Relaxed point defects in PbBr2 (Pnma)

Each is one defect in a periodic cell, named by the atoms that it adds and removes. Nearby atoms may have rearranged, and its site needn't be the most stable one. Unless it was free, the lattice is the bulk crystal's, which may come from another functional.

One interstitial H atom (Br32HPb16, charge +1), loosely relaxed in r2SCAN+rVV10:
49
Lattice="-8.0042 -9.4503 0 8.0042 -9.4503 0 -8.0042 0 9.5805" pbc="T T T"
Br -2.948 -8.332 0.693
Br -2.84 -12.943 0.789
Pb 1.893 -12.895 0.775
Br 5.385 -8.215 0.777
Br -2.897 -3.485 0.752
Pb -6.171 -8.224 0.879
Pb 1.827 -3.677 0.886
Br -0.074 -10.383 1.311
Pb 2.488 -8.224 1.284
Br -0.07 -15.274 1.525
Br -8.108 -10.692 1.573
Br -0.201 -5.907 1.596
Br -4.159 -15.435 3.242
Br 3.829 -10.476 3.167
Br -4.125 -5.879 3.195
Br -4.136 -10.632 3.264
Pb -2.182 -8.253 3.848
Pb -1.945 -3.596 3.848
Br 1.128 -12.923 3.947
Pb -2.105 -12.975 4.007
Pb -10.045 -8.253 4
Br -6.803 -13.013 4.057
Br -6.843 -8.229 4.054
Br 1.055 -8.238 4.106
Br -9.094 -10.644 5.474
Br -1.159 -10.631 5.536
Br -1.164 -5.877 5.536
Pb 2.082 -10.604 5.615
Br -9.111 -5.908 5.618
Pb -5.808 -5.845 5.592
Pb -5.933 -15.35 5.736
Pb -5.824 -10.598 5.68
Br -3.848 -8.216 6.29
Br -3.834 -3.461 6.292
Br -3.856 -13.005 6.371
Br -11.85 -8.32 6.38
Br -7.828 -12.929 7.964
Br 0.17 -8.213 7.99
Br -7.881 -3.6 8.038
Br -7.917 -8.35 8.079
Pb -10.35 -10.731 8.483
Pb -9.796 -15.239 8.687
Pb -1.794 -10.662 8.702
Br -5.137 -15.325 8.844
Br -13.287 -10.69 8.812
Br -5.039 -10.486 8.829
Br -5.106 -5.956 8.82
Pb -9.956 -5.856 8.794
H -7.937 -9.272 9.418

One interstitial H atom (Br32HPb16, charge -1), loosely relaxed in r2SCAN+rVV10:
49
Lattice="-8.0042 -9.4503 0 8.0042 -9.4503 0 -8.0042 0 9.5805" pbc="T T T"
Br 4.939 -8.211 0.745
Br -3.079 -3.622 0.74
Pb 1.763 -13.13 0.772
Br -3.058 -12.832 0.775
Br -3.06 -8.421 0.781
Pb 1.775 -8.165 0.786
Pb -6.103 -12.555 1.006
Pb -6.104 -8.772 1.019
Br -0.379 -15.256 1.615
Br -0.222 -10.632 1.581
Br -0.369 -6.009 1.615
Br -0.561 -1.209 1.584
H -5.653 -10.685 1.681
Br 4.022 -10.631 3.125
Br -3.996 -15.26 3.28
Br -3.982 -5.996 3.292
Br -3.784 -10.614 3.634
Pb -10.053 -8.231 3.837
Pb -2.016 -3.545 3.828
Pb -1.907 -13.05 3.89
Pb -1.893 -8.182 3.878
Br 1.311 -13.079 3.953
Br -6.73 -12.91 4.03
Br -6.747 -8.336 4.019
Br 1.316 -8.185 3.967
Pb 2.22 -10.636 5.425
Br -9.114 -10.625 5.496
Br -8.989 -5.937 5.54
Br -0.968 -5.871 5.545
Br -0.859 -10.633 5.565
Pb -5.724 -15.315 5.701
Pb -5.799 -10.61 5.74
Pb -5.714 -5.933 5.697
Br -11.761 -8.196 6.282
Br -3.756 -3.619 6.274
Br -3.709 -13.034 6.434
Br -3.711 -8.223 6.433
Br -7.997 -12.964 8.014
Br -7.977 -8.28 8.018
Br -0.146 -8.26 8.146
Br -8.139 -3.58 8.135
Br -13.338 -10.647 8.397
Pb -2.01 -10.635 8.561
Pb -10.028 -15.424 8.715
Pb -9.912 -10.62 8.692
Pb -10.036 -5.839 8.704
Br -5.329 -15.457 8.787
Br -5.293 -5.825 8.804
Br -5.256 -10.638 8.851

One interstitial H atom (Br32HPb16, atomic moments summing to 0.6 μB), relaxed in r2SCAN+rVV10:
49
Lattice="-8.0042 -9.4503 0 8.0042 -9.4503 0 -8.0042 0 9.5805" pbc="T T T"
Br -2.895 -12.968 0.744
Br -2.951 -8.29 0.73
Br 5.106 -8.262 0.733
Br -2.911 -3.535 0.738
Pb 1.822 -12.973 0.836
Pb -6.212 -8.249 0.792
Pb 1.869 -8.218 0.845
Pb 1.873 -3.414 0.933
Br -0.186 -15.35 1.529
Br -8.21 -10.628 1.51
Br -0.159 -10.606 1.548
Br -0.243 -5.982 1.604
H -5.096 -11.451 2.132
Br -4.133 -15.32 3.221
Br 3.857 -10.63 3.214
Br -4.115 -5.893 3.226
Br -4.03 -10.538 3.374
Pb -10.151 -8.259 3.882
Pb -2 -8.113 3.853
Pb -2.145 -3.52 3.89
Pb -2.024 -13.039 3.955
Br 1.15 -13.023 4.011
Br -6.862 -8.291 4.004
Br 1.182 -8.239 4.031
Br -6.87 -12.952 4.05
Br -9.171 -10.609 5.535
Br -1.097 -10.595 5.491
Br -9.136 -5.94 5.535
Pb 2.102 -10.646 5.626
Br -1.108 -5.852 5.55
Pb -5.828 -15.334 5.655
Pb -5.834 -5.96 5.662
Pb -5.986 -10.607 5.751
Br -3.839 -12.967 6.341
Br -11.878 -8.258 6.312
Br -3.829 -8.242 6.317
Br -3.87 -3.557 6.316
Br -7.886 -12.944 8.006
Br -7.88 -8.27 8.015
Br 0.076 -8.252 7.992
Br -7.985 -3.542 7.969
Pb -1.9 -10.674 8.622
Pb -10 -15.361 8.698
Br -13.217 -10.631 8.741
Pb -9.9 -10.606 8.721
Pb -9.894 -5.872 8.733
Br -5.182 -15.343 8.805
Br -5.157 -10.611 8.821
Br -5.181 -5.899 8.79
